Relaxed surfaces of Cu3AsS4 (Pmn21)

Miller indices refer to the conventional cell with roughly a = 7.4 Å, b = 6.4 Å, c = 6.1 Å. A slab's termination, or an adsorbate's site, needn't be the most stable one. Unless it was free, the lattice is the bulk crystal's, which may come from another functional.

A (110) slab (6 As, 18 Cu and 24 S atoms), relaxed in r2SCAN:
48
Lattice="6.1271 0 0 0 9.7677 0 0 0 27.7715" pbc="T T F"
S 3.812 9.187 7.009
S 0.778 6.853 7.475
Cu 5.895 8.833 7.649
Cu 2.869 7.397 7.942
S 3.796 2.797 8.22
S 0.819 0.806 8.495
As 3.095 0.753 8.627
Cu 5.887 2.687 8.872
S 3.915 6.178 9.432
As 0.039 6.278 9.478
Cu 3.128 4.107 9.936
S 0.855 4.236 9.952
Cu 6.099 0.044 10.483
S 3.84 0.026 10.649
Cu 3.071 7.641 10.978
S 0.795 7.719 11.027
Cu 0.027 3.515 11.974
S 3.878 3.516 11.989
S 0.779 1.362 12.22
Cu 3.041 1.402 12.272
Cu 6.118 7.004 13.04
S 3.845 7.011 13.077
As 3.089 4.939 13.528
S 0.846 4.966 13.541
As 0.026 0.683 14.243
S 3.91 0.656 14.23
S 0.781 8.379 14.695
Cu 3.054 8.385 14.731
Cu 6.104 4.22 15.5
S 3.843 4.26 15.552
S 0.814 2.106 15.783
Cu 3.09 2.107 15.797
S 3.858 7.671 16.744
Cu 0.008 7.748 16.794
S 0.776 5.596 17.122
Cu 3.036 5.578 17.289
S 3.919 1.386 17.82
Cu 0.065 1.515 17.835
As 3.102 9.111 18.293
S 0.851 9.212 18.339
Cu 2.823 2.935 18.899
As 0.032 4.869 19.145
S 3.883 4.816 19.276
S 0.733 2.825 19.552
Cu 5.933 7.993 19.83
Cu 2.831 6.556 20.123
S 3.842 8.536 20.296
S 0.748 6.202 20.762

A (010) slab (4 As, 12 Cu and 16 S atoms), relaxed in r2SCAN:
32
Lattice="6.1271 0 0 0 7.373 0 0 0 24.8702" pbc="T T F"
S 0.733 1.871 7.027
S 0.733 5.502 7.027
Cu 2.811 1.82 7.689
Cu 2.811 5.553 7.689
S 3.921 3.687 7.987
As 0.051 3.687 8.109
Cu 0.094 0 8.199
S 3.93 0 8.27
Cu 3.082 3.687 10.134
S 0.804 3.687 10.241
S 0.841 0 10.37
As 3.089 0 10.366
Cu 6.107 1.858 11.331
Cu 6.107 5.515 11.331
S 3.841 1.859 11.386
S 3.841 5.514 11.386
S 0.778 1.827 13.484
Cu 3.044 1.828 13.539
S 0.778 5.546 13.484
Cu 3.044 5.545 13.539
As 0.026 3.687 14.505
S 3.904 3.687 14.5
S 3.867 0 14.629
Cu 0.019 0 14.736
S 0.867 3.687 16.6
Cu 3.157 3.687 16.671
As 3.115 0 16.761
S 0.857 0 16.883
Cu 5.874 1.867 17.181
Cu 5.874 5.506 17.181
S 3.797 1.815 17.843
S 3.797 5.558 17.843

A (120) slab (8 As, 24 Cu and 32 S atoms), relaxed in r2SCAN:
64
Lattice="6.1271 0 0 0 16.0777 0 0 0 26.9132" pbc="T T F"
S 0.76 4.05 7.062
S 3.83 6.466 7.318
Cu 2.834 4.507 7.636
Cu 5.904 5.892 7.848
S 0.741 0.748 8.541
S 3.907 2.835 8.59
As 0.044 2.831 8.773
Cu 2.82 1.032 9.169
S 0.824 7.324 9.16
As 3.105 7.232 9.262
S 3.814 9.303 9.494
S 0.763 13.486 10.008
Cu 5.91 9.021 10.083
Cu 0.075 15.64 10.381
S 3.918 15.669 10.454
Cu 3.07 3.716 10.561
Cu 2.847 13.734 10.646
S 0.791 3.785 10.688
Cu 6.105 5.95 10.792
S 3.84 5.879 10.941
Cu 3.134 10.054 11.516
S 0.866 10.205 11.568
S 3.947 12.172 11.706
As 0.06 12.317 11.74
S 0.843 0.469 12.34
As 3.09 0.462 12.368
Cu 6.112 2.559 12.436
S 3.839 2.574 12.472
S 0.788 6.737 12.831
Cu 3.05 6.733 12.9
S 3.899 8.832 13.251
Cu 0.052 8.889 13.29
Cu 3.116 13.123 13.623
S 0.836 13.18 13.663
Cu 6.114 15.279 14.013
S 3.851 15.275 14.083
S 0.775 3.361 14.441
Cu 3.048 3.375 14.478
As 0.027 5.472 14.545
S 3.906 5.466 14.573
As 3.123 9.695 15.173
S 0.884 9.839 15.207
S 3.93 11.807 15.345
Cu 0.071 11.958 15.398
S 0.776 0.055 15.973
Cu 3.041 16.062 16.122
S 3.854 2.149 16.225
Cu 5.91 8.278 16.267
Cu 0.007 2.219 16.352
S 0.854 6.343 16.459
Cu 3.138 6.372 16.532
Cu 2.846 12.99 16.83
S 3.827 8.526 16.905
S 0.75 12.709 17.419
Cu 5.883 4.902 17.744
As 0.041 14.78 17.651
S 3.887 14.688 17.754
As 3.108 3.103 18.14
S 0.843 3.099 18.323
S 3.805 5.187 18.373
Cu 2.841 0.042 19.065
Cu 5.898 1.427 19.277
S 0.767 15.546 19.595
S 3.824 1.884 19.851
